Relaxed point defects in Sb8Se9S3 (P-1)

Each is one defect in a periodic cell, named by the atoms that it adds and removes. Nearby atoms may have rearranged, and its site needn't be the most stable one. Unless it was free, the lattice is the bulk crystal's, which may come from another functional.

One interstitial H atom (HS12Sb32Se36, charge +1), loosely relaxed in r2SCAN+rVV10:
81
Lattice="3.9864 -0.0752 11.9269 7.8904 11.5431 -0.0121 -7.9058 11.5371 0.0012" pbc="T T T"
Sb 3.076 9.354 0.249
Sb -1.126 9.345 0.27
Sb -5.018 9.598 0.309
Sb -0.934 21.125 0.331
S 2.961 15.986 0.531
Se -0.997 4.268 0.636
S 2.967 4.415 0.579
Se -1.009 15.85 0.601
S 0.969 10.709 1.356
S -6.921 10.854 1.418
Se -2.994 10.891 1.489
Se 4.94 10.897 1.483
Sb -3.078 6.121 1.693
Sb 0.984 6.132 1.728
Sb -3.009 17.656 1.691
Sb 0.97 17.791 1.749
Se -1.028 7.963 2.486
Se 2.963 7.996 2.508
H 0.982 9.95 2.457
Se -1.015 19.556 2.473
Se 2.93 19.581 2.493
Se 0.986 2.144 3.442
Se 0.983 13.686 3.412
Se 4.972 13.736 3.448
Se -2.94 13.732 3.462
Sb -4.914 11.907 4.222
Sb 3.024 11.946 4.22
Sb 6.891 11.842 4.268
Sb -1.035 11.874 4.264
Se -0.978 5.127 4.388
Se 2.967 5.1 4.437
Se 2.96 16.641 4.423
Se -0.993 16.676 4.392
Se 1.01 9.976 5.371
S -2.959 10.15 5.429
S 4.94 10.156 5.437
Se 0.995 21.537 5.361
Sb 0.976 3.721 5.58
Sb -2.953 15.314 5.621
Sb 0.969 15.256 5.558
Sb 4.946 15.318 5.603
Sb -0.975 7.736 6.295
Sb 6.913 7.719 6.309
Sb 2.986 19.302 6.334
Sb 3.004 7.764 6.362
S -0.974 12.882 6.498
S 6.922 12.88 6.499
Se 2.966 1.481 6.576
Se 2.96 13.033 6.573
Se 4.959 6.339 7.538
Se 1.005 6.393 7.479
Se 1 17.922 7.474
Se 4.945 17.892 7.505
Sb 0.959 11.107 7.712
Sb 8.865 11.116 7.712
Sb -2.925 11.161 7.672
Sb 4.984 11.175 7.678
Se -0.995 9.278 8.463
Se 2.979 9.341 8.5
Se 6.9 9.285 8.469
Se 2.976 20.875 8.479
Se 1.009 3.427 9.422
Se 1.03 14.966 9.425
Se 4.995 15.084 9.407
Se 5.006 3.454 9.457
Sb 2.971 16.828 10.142
Sb 2.995 5.196 10.157
Sb 6.998 5.291 10.234
Sb 7.012 16.917 10.215
Se -0.942 12.089 10.394
Se 6.892 12.084 10.438
S 10.891 12.195 10.518
S 3.056 12.202 10.592
Se 4.968 7.176 11.296
Se 4.958 18.728 11.269
S 1.043 7.132 11.401
S 0.978 18.676 11.398
Sb 4.943 13.589 11.547
Sb 4.937 1.877 11.608
Sb 1.075 13.41 11.628
Sb 8.934 13.404 11.607

One interstitial H atom (HS12Sb32Se36, charge -1), loosely relaxed in r2SCAN+rVV10:
81
Lattice="3.9864 -0.0752 11.9269 7.8904 11.5431 -0.0121 -7.9058 11.5371 0.0012" pbc="T T T"
Sb 3.019 9.646 0.2
Sb -1.121 9.29 0.26
Sb -5.046 9.54 0.32
Sb -0.951 21.106 0.34
Sb 0.523 13.077 0.365
Se -0.997 4.319 0.636
S 2.954 4.467 0.563
Se -0.989 15.834 0.607
S 2.991 16.035 0.571
S -6.947 10.846 1.412
S 1.028 10.758 1.36
H -0.895 12.881 1.41
Se -3.047 10.899 1.453
Se 4.964 10.935 1.55
Sb -3.082 6.154 1.67
Sb 1.027 6.252 1.729
Sb -3.035 17.722 1.657
Sb 0.972 17.701 1.673
Se -0.983 8.039 2.521
Se 2.971 8.066 2.478
Se -1.018 19.537 2.451
Se 2.906 19.576 2.497
Se 0.992 2.152 3.451
Se -2.938 13.74 3.454
Se 1.033 13.703 3.523
Se 4.984 13.765 3.486
Sb -4.901 11.903 4.219
Sb -0.973 11.892 4.235
Sb 3.046 11.93 4.224
Sb 6.901 11.869 4.267
Se -0.971 5.129 4.397
Se 2.979 5.085 4.44
Se 2.98 16.65 4.434
Se -0.977 16.653 4.377
Se 1.018 10.024 5.331
Se 0.991 21.531 5.343
S -2.964 10.131 5.41
S 4.952 10.162 5.444
Sb 0.985 3.738 5.595
Sb -2.954 15.257 5.629
Sb 4.961 15.331 5.67
Sb 0.979 15.405 5.654
Sb -0.964 7.723 6.25
Sb 6.913 7.752 6.235
Sb 3.005 7.738 6.311
Sb 3.001 19.384 6.294
S -0.979 12.873 6.489
S 6.926 12.879 6.518
Se 2.98 1.501 6.561
Se 2.99 13.025 6.593
Se 1 17.95 7.423
Se 1.01 6.394 7.467
Se 4.96 6.369 7.503
Se 4.958 17.934 7.464
Sb -2.931 11.163 7.645
Sb 0.957 11.092 7.698
Sb 4.957 11.204 7.677
Sb 8.803 11.093 7.761
Se -0.992 9.275 8.425
Se 6.904 9.257 8.425
Se 2.978 9.331 8.461
Se 2.979 20.863 8.487
Se 1.022 3.397 9.411
Se 4.995 3.504 9.446
Se 1.012 14.976 9.414
Se 5.062 14.975 9.457
Sb 3.098 16.661 10.098
Sb 6.9 16.709 10.138
Sb 3.005 5.225 10.172
Sb 7.099 5.376 10.249
Se 7.147 11.928 10.346
Se -1.028 12.082 10.337
S 3.05 0.651 10.519
S 2.932 12.203 10.488
Se 4.945 18.731 11.247
Se 4.957 7.244 11.276
S 1.011 18.639 11.34
S 1.08 7.268 11.445
Sb 4.924 1.928 11.582
Sb 0.986 13.301 11.581
Sb 8.928 13.316 11.572

One interstitial H atom (HS12Sb32Se36, atomic moments summing to 0.7 μB), loosely relaxed in r2SCAN+rVV10:
81
Lattice="3.9864 -0.0752 11.9269 7.8904 11.5431 -0.0121 -7.9058 11.5371 0.0012" pbc="T T T"
Sb 2.914 9.748 0.213
Sb -4.982 9.604 0.309
Sb -0.969 9.585 0.32
Sb -0.953 21.08 0.331
Se -1.002 4.264 0.623
S 2.948 4.442 0.568
Se -0.996 15.791 0.645
S 2.936 15.984 0.574
S -6.923 10.834 1.381
S 0.966 10.853 1.378
Se -2.983 10.945 1.542
Se 4.901 10.929 1.543
Sb -3.063 6.121 1.665
Sb 0.943 6.26 1.729
Sb -3.074 17.715 1.681
Sb 0.977 17.776 1.73
Se 2.915 8.047 2.418
Se -1.04 8.031 2.47
Se -1.046 19.564 2.48
Se 2.95 19.571 2.479
Se -2.959 13.741 3.434
Se 1.017 13.678 3.442
Se 0.991 2.197 3.505
Se 4.962 13.753 3.46
Sb -0.959 11.827 4.291
Sb -4.913 11.931 4.254
Sb 3.015 11.882 4.253
Sb 6.918 11.937 4.289
Se 2.957 4.956 4.4
Se -1.003 5.117 4.409
Se -0.949 16.621 4.448
H 4.919 7.224 4.524
Se 2.975 16.657 4.452
Se 0.986 10.031 5.324
Se 0.989 21.563 5.328
S 4.938 10.115 5.38
S -2.943 10.165 5.404
Sb 3.454 7.378 5.5
Sb 1.018 15.224 5.594
Sb 4.925 15.256 5.639
Sb 0.894 3.807 5.727
Sb -2.836 15.085 5.677
Sb -0.93 7.558 6.311
Sb 6.978 7.569 6.269
Sb 3.009 19.283 6.333
S 6.905 12.947 6.525
S -1.016 12.997 6.464
Se 2.972 1.49 6.629
Se 2.989 13.015 6.603
Se 0.912 6.243 7.531
Se 4.946 6.398 7.484
Se 1.059 17.921 7.547
Se 4.908 17.908 7.549
Sb -2.912 11.161 7.643
Sb 4.884 10.98 7.667
Sb 8.814 11.096 7.69
Sb 1.037 10.92 7.769
Se 6.892 9.232 8.444
Se -0.978 9.223 8.469
Se 2.955 9.245 8.462
Se 2.974 20.918 8.46
Se 1.005 3.428 9.442
Se 5.002 3.473 9.442
Se 1.008 14.984 9.436
Se 4.991 14.996 9.433
Sb 3.001 5.271 10.182
Sb 7.019 5.335 10.246
Sb 2.989 16.777 10.193
Sb 7.05 16.872 10.201
Se -0.961 12.083 10.388
Se 6.944 12.081 10.41
S 10.882 12.217 10.537
S 2.972 12.219 10.585
S 1.02 7.041 11.337
Se 4.933 7.207 11.256
S 1.022 18.585 11.344
Se 4.949 18.773 11.283
Sb 4.94 1.914 11.586
Sb 1.021 13.442 11.639
Sb 4.898 13.512 11.604
Sb 8.955 13.454 11.638

One interstitial Li atom (LiS12Sb32Se36, charge -1), loosely relaxed in r2SCAN+rVV10:
81
Lattice="3.9864 -0.0752 11.9269 7.8904 11.5431 -0.0121 -7.9058 11.5371 0.0012" pbc="T T T"
Sb -4.89 9.652 0.339
Sb -0.835 21.264 0.353
S 2.914 15.68 0.479
Se -0.983 15.783 0.649
Se -0.989 4.154 0.656
S 2.958 4.397 0.651
Li 3.991 8.98 0.81
S 0.806 10.918 1.445
S -6.785 10.845 1.461
Se 5.199 11.028 1.535
Se -3.075 11.059 1.57
Sb 4.71 6.058 1.811
Sb -2.922 6.264 1.791
Sb 0.947 17.83 1.786
Sb 0.896 6.301 1.883
Se -1.077 8.039 2.416
Se -0.993 19.555 2.466
Se 2.997 19.591 2.521
Se 2.886 7.902 2.693
Se 1.045 2.135 3.454
Se -2.865 13.732 3.518
Se 1.009 13.682 3.476
Se 4.996 13.719 3.512
Sb -0.948 11.817 4.247
Sb 6.886 11.823 4.231
Sb -4.849 11.899 4.203
Sb 3.048 11.858 4.205
Se -0.946 5.048 4.469
Se -0.946 16.63 4.476
Se 2.997 16.583 4.472
Se 3.021 4.978 4.584
Se 1.054 9.924 5.321
Se 1.055 21.504 5.34
S -2.914 10.071 5.424
S 4.963 10.145 5.364
Sb 1.035 15.214 5.646
Sb 0.992 3.572 5.676
Sb 4.976 15.273 5.689
Sb -2.902 15.171 5.753
Sb 6.953 7.534 6.21
Sb -0.944 7.637 6.257
Sb 3.023 7.601 6.266
Sb 3.02 19.298 6.335
S -0.923 12.804 6.504
S 6.972 12.844 6.506
Se 3.03 1.46 6.595
Se 2.977 12.954 6.564
Se 1.038 6.328 7.497
Se 1.032 17.907 7.509
Se 4.978 17.869 7.524
Se 5.007 6.304 7.561
Sb 1.024 11.012 7.696
Sb -2.848 11.079 7.667
Sb 5.004 11.085 7.651
Sb 8.9 11.082 7.683
Se -0.949 9.2 8.445
Se 3.037 9.256 8.416
Se 6.946 9.254 8.382
Se 3.011 20.834 8.49
Se 1.078 3.349 9.417
Se 1.003 14.997 9.445
Se 4.877 15.016 9.415
Se 5.056 3.455 9.491
Sb 3.013 5.185 10.226
Sb 2.959 16.793 10.199
Se 6.917 12.297 10.308
Sb 7.064 16.835 10.267
Sb 6.984 5.407 10.352
Se -0.953 12.042 10.36
S 3.104 0.606 10.535
S 2.899 12.242 10.53
Se 4.909 7.073 11.349
Sb 5.991 9.994 11.269
Se 5.041 18.651 11.29
S 0.996 6.912 11.358
S 0.959 18.566 11.497
Sb 4.985 1.886 11.596
Sb 0.961 13.443 11.629
Sb 9.068 13.43 11.665
Sb 5.027 13.816 11.715
Sb 3.075 10.037 11.83

One interstitial Li atom (LiS12Sb32Se36, atomic moments summing to 0.5 μB), relaxed in r2SCAN+rVV10:
81
Lattice="3.9864 -0.0752 11.9269 7.8904 11.5431 -0.0121 -7.9058 11.5371 0.0012" pbc="T T T"
Sb -1.092 9.995 0.119
Sb -4.932 9.585 0.315
Sb -0.83 21.267 0.355
S 2.919 15.686 0.47
Se -1.001 4.133 0.626
S 2.941 4.405 0.634
Se -0.993 15.776 0.631
Li 4.137 8.902 0.867
S 0.803 10.901 1.392
S -6.768 10.838 1.465
Se 5.175 11.017 1.525
Se -3.058 10.986 1.592
Sb 4.71 6.023 1.795
Sb -2.948 6.245 1.76
Sb 0.914 6.311 1.831
Sb 0.932 17.808 1.778
Se -1.079 8.056 2.397
Se -0.996 19.55 2.46
Se 2.979 19.564 2.51
Se 2.878 7.896 2.661
Se 1.037 2.13 3.466
Se -2.87 13.725 3.518
Se 1.008 13.678 3.464
Se 4.992 13.722 3.496
Sb 6.884 11.832 4.235
Sb 3.051 11.862 4.21
Sb -0.969 11.839 4.27
Sb -4.891 11.893 4.255
Se -0.942 5.081 4.432
Se -0.95 16.644 4.471
Se 2.998 16.599 4.457
Se 3.018 4.997 4.558
Se 1.049 21.523 5.348
Se 1.06 9.923 5.352
S -2.914 10.081 5.442
S 4.963 10.143 5.373
Sb 1.035 15.221 5.623
Sb 0.994 3.631 5.653
Sb -2.905 15.195 5.731
Sb 4.984 15.299 5.659
Sb 6.953 7.534 6.23
Sb -0.938 7.666 6.276
Sb 3.028 7.676 6.308
Sb 3.029 19.3 6.347
S -0.924 12.821 6.517
S 6.964 12.84 6.51
Se 3.019 1.47 6.607
Se 2.98 12.97 6.562
Se 1.044 6.344 7.492
Se 1.04 17.905 7.515
Se 4.979 17.871 7.523
Se 5.006 6.306 7.561
Sb 5.02 11.134 7.632
Sb 1.04 11.028 7.72
Sb -2.849 11.086 7.686
Sb 8.906 11.086 7.7
Se 6.946 9.265 8.394
Se -0.947 9.212 8.459
Se 3.046 9.275 8.463
Se 3.01 20.837 8.503
Se 1.067 3.347 9.391
Se 1.007 14.994 9.427
Se 4.875 15 9.408
Se 5.063 3.443 9.477
Sb 3.025 5.176 10.193
Sb 2.964 16.8 10.182
Sb 7.043 16.824 10.248
Sb 6.977 5.395 10.322
Se 6.896 12.29 10.311
Se -0.938 12.026 10.365
S 3.107 0.618 10.541
S 2.896 12.187 10.588
S 0.994 6.914 11.34
Se 4.902 7.093 11.302
Sb 6.15 10.013 11.345
Se 5.036 18.657 11.286
S 0.975 18.533 11.474
Sb 5.004 1.869 11.591
Sb 0.986 13.466 11.592
Sb 9.088 13.497 11.649
Sb 4.977 13.796 11.711

One interstitial Li atom (LiS24Sb64Se72, charge +1), relaxed in r2SCAN+rVV10:
161
Lattice="11.8845 -0.0722 11.9203 -3.9194 11.462 11.9282 -3.904 -11.6182 11.9391" pbc="T T T"
Sb -1.112 0.181 4.318
Sb 3.009 0.279 4.278
Se 1.009 -1.593 5.371
Sb -0.996 -3.862 6.302
S -0.976 1.304 6.51
Se 2.975 1.442 6.607
Sb 0.97 -0.486 7.738
Sb 5.001 -0.411 7.689
Se -1 -2.291 8.474
Se 2.995 -2.234 8.511
Se -2.907 -8.071 9.416
Se 1.01 3.433 9.405
Se -2.91 3.453 9.444
Sb -0.88 -6.199 10.196
Sb -0.887 5.329 10.255
Se -0.966 0.523 10.395
Se 6.945 0.523 10.39
S 2.989 0.631 10.54
S 1.017 -4.458 11.327
Se -2.927 -4.321 11.281
Se 4.974 -4.337 11.293
Se -2.931 7.192 11.294
S 1.015 7.043 11.353
Sb -2.969 -9.647 11.541
Sb -2.977 1.895 11.582
Sb 1.046 1.887 11.602
Sb 4.934 1.892 11.575
Sb -0.974 -2.027 12.245
Sb -0.977 9.487 12.247
Sb 6.933 -2.052 12.255
Sb 3.047 -2.033 12.255
S -0.941 -7.186 12.451
S -0.95 4.315 12.499
Se 3 4.166 12.559
S -2.916 -0.789 13.318
S 4.99 -0.8 13.318
S -2.908 10.742 13.31
Se 1.041 -0.681 13.457
Se 8.942 -0.69 13.456
Sb 1.007 -5.39 13.598
Sb 0.95 6.032 13.597
Sb 5 -5.406 13.667
Sb -2.936 -5.32 13.681
Sb -2.919 6.146 13.679
Sb 4.973 6.152 13.675
Se 3 -3.602 14.412
Se 6.959 -3.605 14.447
Se -0.943 7.935 14.44
Se 2.968 7.911 14.415
Li -0.945 -8.277 14.542
Se -0.94 -3.564 14.46
Se -2.939 -9.548 15.404
Se 1.088 -9.482 15.427
Se -2.927 2.051 15.354
Se 1.058 2.106 15.385
Se 4.95 2.059 15.354
Se 8.943 2.074 15.393
Sb -0.913 0.3 16.137
Sb 6.936 0.315 16.127
Sb -4.914 0.213 16.191
Sb 2.958 0.212 16.195
Se -4.877 -6.533 16.337
Se 3.017 -6.518 16.336
Se -4.886 5.029 16.326
Se 3.016 5.031 16.326
Se -0.928 -6.555 16.413
Se 6.966 -6.542 16.373
Se -0.933 5.006 16.382
Se 6.967 5 16.37
Se 4.987 -1.656 17.278
Se -2.898 -1.645 17.277
S 1.028 -1.494 17.36
S 8.922 -1.492 17.36
S 1.03 10.015 17.373
Sb -2.946 -7.947 17.539
Sb 4.98 -7.922 17.506
Sb -2.927 3.625 17.506
Sb 4.97 3.639 17.514
Sb 8.944 3.648 17.545
Sb 1.086 -7.905 17.581
Sb 1.049 3.659 17.557
Sb -4.892 -3.918 18.224
Sb 2.989 -3.913 18.229
Sb 3 7.609 18.229
Sb 6.957 -3.901 18.276
Sb -0.919 -3.83 18.316
Sb -0.919 7.646 18.287
Sb 6.996 7.633 18.275
S 3.024 -10.31 18.442
S -4.881 1.246 18.429
S 3.016 1.245 18.434
Se -0.944 1.394 18.505
Se 6.95 1.383 18.506
Se -2.909 -5.259 19.4
Se 4.975 -5.253 19.412
Se -2.929 6.274 19.409
Se 4.989 6.277 19.407
Se 1.03 -5.294 19.453
Se 8.931 -5.292 19.451
Se 1.043 6.251 19.463
Se 8.941 6.254 19.452
Sb -2.949 -0.536 19.638
Sb 1.083 -0.45 19.593
Sb 4.952 -0.55 19.639
Sb 8.964 -0.47 19.619
Se -4.894 -2.365 20.395
Se 2.989 -2.357 20.399
Se -0.922 -2.283 20.448
Se 6.982 -2.303 20.415
Se 3.01 9.172 20.403
Se 6.978 9.238 20.407
Se 5 -8.174 21.338
Se -2.896 3.368 21.316
Se 4.994 3.362 21.341
Se 1.088 -8.16 21.382
Se 1.081 3.385 21.368
Sb -0.921 -6.397 22.114
Sb 6.968 -6.383 22.106
Sb 6.975 5.146 22.103
Sb -0.911 5.153 22.104
Sb 3.098 -6.283 22.188
Sb 3.103 5.26 22.183
Se -4.87 0.442 22.3
Se 3.017 0.448 22.323
S 6.973 -10.98 22.446
S -0.923 0.558 22.442
S 6.964 0.557 22.463
Se 1.055 -4.42 23.229
S 5.004 -4.565 23.285
S 5.002 6.975 23.282
Sb 5.045 -9.725 23.532
Sb -2.857 1.795 23.494
Sb 1.01 1.824 23.506
Sb 5.025 1.805 23.529
Sb -0.877 -2.142 24.222
Sb 3.005 -2.131 24.185
Sb 7.025 -2.112 24.194
Sb 7.035 9.403 24.203
S 3.048 -7.294 24.436
S 3.036 4.248 24.431
Se 7 -7.435 24.486
Se -0.92 4.111 24.488
Se 6.984 4.095 24.487
S 1.068 -0.878 25.25
Se -2.884 -0.762 25.392
Se 5.012 -0.768 25.393
Sb 4.938 -5.584 25.526
Sb 4.947 5.969 25.528
Se 6.953 -3.676 26.342
Se 6.963 7.839 26.337
Se 3.049 -3.683 26.378
Se 1.06 1.949 27.292
Se 5.052 2.033 27.307
Sb 3.104 0.228 28.063
Sb -0.857 0.052 28.17
Se 1.1 -1.718 29.215
S 5.028 -1.575 29.268
Sb 5.039 3.584 29.48
Se 3.056 1.312 30.435
Sb 5.081 -0.548 31.507
Sb 1.066 -0.628 31.597

One interstitial B atom (BS12Sb32Se36, charge +3), loosely relaxed in r2SCAN+rVV10:
81
Lattice="3.9864 -0.0752 11.9269 7.8904 11.5431 -0.0121 -7.9058 11.5371 0.0012" pbc="T T T"
Sb -1.055 9.387 0.29
Sb 3.053 9.442 0.291
Sb -4.966 9.547 0.272
Sb -0.892 21.135 0.275
Se -0.916 4.166 0.611
S 3.006 4.397 0.566
S 2.992 16.042 0.615
Se -0.982 15.932 0.681
S -6.859 10.837 1.351
Se -2.947 10.869 1.488
Se 4.968 10.897 1.483
S 1.001 10.57 1.617
Sb 1.097 5.932 1.659
Sb -3.198 6.047 1.699
Sb -2.843 17.601 1.654
Sb 0.967 17.881 1.82
Se -1.018 19.609 2.472
Se 3.001 19.598 2.51
Se -0.743 8.068 2.571
Se 2.773 8.097 2.61
B 0.991 9.185 2.917
Se 0.973 2.158 3.417
Se 0.95 13.66 3.365
Se 4.957 13.747 3.438
Se -2.955 13.728 3.467
Sb -1.059 11.817 4.218
Sb -4.926 11.918 4.196
Sb 3 11.905 4.165
Sb 6.874 11.865 4.249
Se -1.01 5.103 4.42
Se 2.942 5.096 4.439
Se 2.964 16.646 4.414
Se -1.031 16.701 4.362
Se 0.991 9.8 4.895
Se 0.963 21.521 5.35
S -2.999 10.155 5.39
S 4.91 10.155 5.406
Sb 0.948 15.234 5.482
Sb 0.955 3.682 5.598
Sb -2.978 15.349 5.614
Sb 4.92 15.274 5.613
Sb -0.97 7.641 6.194
Sb 6.898 7.743 6.337
Sb 2.957 7.766 6.322
Sb 2.962 19.289 6.346
S -0.912 12.787 6.494
S 6.905 12.904 6.472
Se 2.849 12.965 6.524
Se 2.936 1.474 6.557
Se 4.909 6.345 7.534
Se 0.98 6.37 7.459
Se 0.983 17.904 7.47
Se 4.955 17.914 7.528
Sb -3.013 11.127 7.643
Sb 4.869 11.145 7.653
Sb 8.8 11.126 7.676
Sb 0.763 11.379 8.034
Se -0.968 9.335 8.327
Se 2.848 9.415 8.413
Se 6.841 9.295 8.488
Se 2.941 20.879 8.476
Se 5.043 3.468 9.421
Se 0.972 3.425 9.474
Se 1.123 14.987 9.49
Se 5.031 15.118 9.513
Sb 3.042 5.202 10.14
Sb 7.029 5.332 10.209
Sb 2.991 16.882 10.158
Sb 7.044 16.916 10.218
Se -0.803 12.083 10.357
Se 6.862 12.041 10.495
S 10.874 12.223 10.528
S 3.112 12.18 10.637
Se 5.002 7.094 11.285
Se 4.989 18.775 11.319
S 0.964 18.714 11.425
S 1.148 7.154 11.487
Sb 4.878 1.965 11.599
Sb 4.976 13.517 11.613
Sb 1.116 13.368 11.679
Sb 8.925 13.358 11.66

One interstitial B atom (BS12Sb32Se36, charge +1), loosely relaxed in r2SCAN+rVV10:
81
Lattice="3.9864 -0.0752 11.9269 7.8904 11.5431 -0.0121 -7.9058 11.5371 0.0012" pbc="T T T"
Sb 5.477 13.087 0.082
Sb 0.522 1.46 0.209
Sb 2.949 9.647 0.249
Sb -0.965 20.866 0.23
Sb -1.103 9.392 0.256
Sb -4.915 9.476 0.291
Se -1.032 4.516 0.633
S 2.914 4.454 0.553
S 3.109 16.102 0.619
Se -1.019 15.897 0.656
S 0.865 22.295 1.386
Se -2.987 10.925 1.483
Sb 1.046 6.093 1.607
S 1.091 10.685 1.645
Se 5.02 10.864 1.562
Sb -2.95 17.491 1.583
Sb -3.084 6.121 1.671
Sb 0.989 17.876 1.831
Se -1.062 19.537 2.492
Se -0.722 8.206 2.587
Se 2.879 19.678 2.561
Se 2.815 8.198 2.652
B 1.068 9.269 2.928
Se 0.972 13.712 3.411
Se 0.955 2.173 3.457
Se -2.984 13.793 3.453
Se 4.968 13.775 3.45
Sb -4.91 11.938 4.185
Sb -1.082 11.9 4.202
Sb 2.992 11.981 4.247
Sb 6.897 11.906 4.269
Se -0.995 5.129 4.365
Se 2.948 5.139 4.43
Se 2.954 16.632 4.434
Se -1.021 16.687 4.378
Se 0.964 9.882 4.933
S -2.994 10.195 5.327
Se 0.989 21.562 5.325
S 4.893 10.113 5.456
Sb 0.965 3.826 5.626
Sb 0.95 15.244 5.559
Sb 4.921 15.276 5.642
Sb -2.98 15.37 5.645
Sb -1.021 7.63 6.128
Sb 6.902 7.78 6.259
Sb 2.969 7.875 6.299
Sb 2.966 19.259 6.276
S -0.984 12.86 6.461
S 6.89 12.895 6.519
Se 2.939 1.49 6.558
Se 2.943 13.099 6.585
Se 0.954 6.403 7.378
Se 4.931 6.4 7.442
Se 0.986 17.932 7.44
Se 4.941 17.896 7.497
Sb -2.985 11.168 7.585
Sb 4.949 11.142 7.699
Sb 8.857 11.119 7.68
Sb 0.784 11.132 7.907
Se -1.053 9.232 8.322
Se 6.885 9.287 8.446
Se 2.966 20.852 8.401
Se 2.899 9.338 8.54
Se 1.085 3.365 9.447
Se 4.935 3.399 9.528
Se 1.026 15.051 9.455
Se 5.096 15.072 9.535
Sb 3.034 5.137 10.005
Sb 6.82 5.214 10.125
Se -0.497 11.882 10.107
Sb 7.128 16.689 10.125
Sb 2.863 16.963 10.195
S 10.946 11.971 10.332
Se 6.749 11.899 10.542
S 3.125 12.277 10.635
Se 5.004 7.287 11.256
S 1.043 18.617 11.348
Se 4.987 18.79 11.338
S 1.088 7.469 11.553
Sb 1.078 13.337 11.589
Sb 5.051 13.477 11.644

One interstitial B atom (BS12Sb32Se36, charge +2, atomic moments summing to 0.5 μB), loosely relaxed in r2SCAN+rVV10:
81
Lattice="3.9864 -0.0752 11.9269 7.8904 11.5431 -0.0121 -7.9058 11.5371 0.0012" pbc="T T T"
Sb -1.104 9.345 0.244
Sb -4.99 9.536 0.253
Sb 3.026 9.532 0.305
Sb -0.939 21.105 0.273
S 2.977 4.397 0.577
S 3.017 16.056 0.615
Se -1.022 4.298 0.669
Se -0.994 15.907 0.669
S -6.923 10.859 1.325
Se -2.974 10.878 1.433
Se 4.97 10.911 1.511
S 1.049 10.597 1.61
Sb -2.886 17.544 1.626
Sb 1.05 5.964 1.66
Sb -3.148 6.075 1.681
Sb 0.977 17.908 1.829
Se -1.042 19.596 2.466
Se 2.941 19.658 2.516
Se -0.741 8.111 2.563
Se 2.781 8.107 2.605
B 1.021 9.202 2.9
Se 0.971 2.15 3.436
Se -2.972 13.748 3.435
Se 0.964 13.673 3.379
Se 4.966 13.755 3.434
Sb -1.063 11.84 4.217
Sb -4.919 11.921 4.201
Sb 2.997 11.927 4.192
Sb 6.874 11.878 4.263
Se -0.993 5.117 4.403
Se 2.946 5.097 4.444
Se 2.966 16.646 4.419
Se -1.02 16.696 4.374
Se 0.985 9.819 4.889
S 4.917 10.141 5.425
S -2.977 10.15 5.375
Se 0.978 21.53 5.358
Sb 0.953 15.238 5.505
Sb 0.961 3.71 5.6
Sb -2.965 15.315 5.61
Sb 4.928 15.28 5.614
Sb -0.98 7.66 6.226
Sb 2.968 7.749 6.322
Sb 6.896 7.75 6.339
Sb 2.971 19.296 6.345
S -0.94 12.819 6.463
S 6.907 12.896 6.495
Se 2.906 13.011 6.546
Se 2.95 1.475 6.561
Se 4.922 6.341 7.529
Se 0.984 6.364 7.457
Se 0.988 17.91 7.469
Se 4.949 17.891 7.519
Sb -2.91 11.152 7.616
Sb 8.855 11.113 7.695
Sb 4.922 11.159 7.654
Sb 0.925 11.174 7.91
Se -0.977 9.289 8.381
Se 2.933 9.346 8.479
Se 6.866 9.297 8.493
Se 2.978 20.883 8.469
Se 0.979 3.402 9.472
Se 4.992 3.434 9.501
Se 1.083 14.997 9.466
Se 5.025 15.109 9.525
Sb 3.049 5.186 10.152
Sb 6.979 5.279 10.198
Sb 2.913 16.919 10.174
Sb 7 16.864 10.203
Se -0.892 12.127 10.309
Se 6.868 12.034 10.529
S 10.884 12.186 10.493
S 3.114 12.221 10.614
Se 4.99 7.119 11.285
Se 4.972 18.766 11.312
S 0.986 18.634 11.384
S 1.115 7.292 11.51
Sb 1.079 13.352 11.638
Sb 4.968 13.537 11.643
Sb 4.936 1.761 11.668
Sb 8.972 13.35 11.659

One interstitial Na atom (NaS12Sb32Se36, charge +1), relaxed in r2SCAN+rVV10:
81
Lattice="3.9864 -0.0752 11.9269 7.8904 11.5431 -0.0121 -7.9058 11.5371 0.0012" pbc="T T T"
Sb -4.955 9.57 0.328
Sb 2.93 9.581 0.305
Sb -0.955 9.559 0.352
Sb -0.941 21.123 0.353
S 2.967 4.417 0.509
S 2.951 15.944 0.543
Se -0.974 4.262 0.57
Se -1.002 15.797 0.567
S -6.878 10.799 1.441
S 0.985 10.824 1.373
Se 4.931 10.939 1.513
Se -2.982 10.885 1.586
Na -4.979 13.202 1.571
Sb -3.039 6.103 1.665
Sb 0.987 6.217 1.737
Sb -3.032 17.667 1.656
Sb 0.982 17.739 1.732
Se -1.005 7.978 2.466
Se 2.962 8.013 2.483
Se -1.034 19.527 2.456
Se 2.949 19.52 2.483
Se 0.975 13.656 3.435
Se 0.934 2.104 3.543
Se -2.897 13.706 3.532
Se 4.962 13.71 3.47
Sb 2.994 11.894 4.22
Sb -0.995 11.834 4.281
Sb 6.866 11.825 4.283
Se -0.984 5.113 4.418
Se 2.955 5.057 4.421
Sb -4.883 11.787 4.435
Se 2.962 16.607 4.442
Se -0.991 16.67 4.395
Se 1.001 9.962 5.366
S 4.922 10.103 5.442
Se 1.005 21.52 5.39
S -2.97 10.128 5.482
Sb 0.972 3.748 5.632
Sb 0.965 15.245 5.568
Sb -2.955 15.325 5.642
Sb 4.94 15.265 5.631
Sb -0.986 7.682 6.294
Sb 6.913 7.701 6.282
Sb 2.991 7.796 6.323
Sb 2.993 19.283 6.362
S -0.974 12.826 6.536
S 6.905 12.825 6.532
Se 2.951 13.001 6.573
Se 2.974 1.474 6.695
Se 1.009 6.372 7.463
Se 4.951 6.352 7.49
Se 0.989 17.907 7.473
Se 4.943 17.865 7.527
Sb -2.893 11.132 7.746
Sb 0.953 11.069 7.729
Sb 4.966 11.142 7.677
Sb 8.856 11.069 7.769
Se -0.993 9.235 8.472
Se 6.887 9.248 8.462
Se 2.972 9.289 8.5
Se 2.977 20.834 8.52
Se 4.975 3.552 9.3
Se 1.046 15.043 9.275
Se 1.008 3.463 9.413
Se 5.012 15.019 9.43
Sb 2.937 5.323 10.148
Sb 3.048 16.845 10.136
Sb 7.035 5.428 10.225
Sb 6.996 16.877 10.218
Se -0.945 12.08 10.389
Se 6.948 12.081 10.368
S 3.062 12.168 10.446
S 10.82 12.179 10.457
Sb 4.812 2.015 11.343
Se 4.971 7.208 11.277
S 1.016 18.603 11.332
Se 4.957 18.733 11.284
S 1.031 7.052 11.354
Sb 1.179 13.531 11.365
Sb 4.956 13.442 11.561
Sb 8.916 13.447 11.586
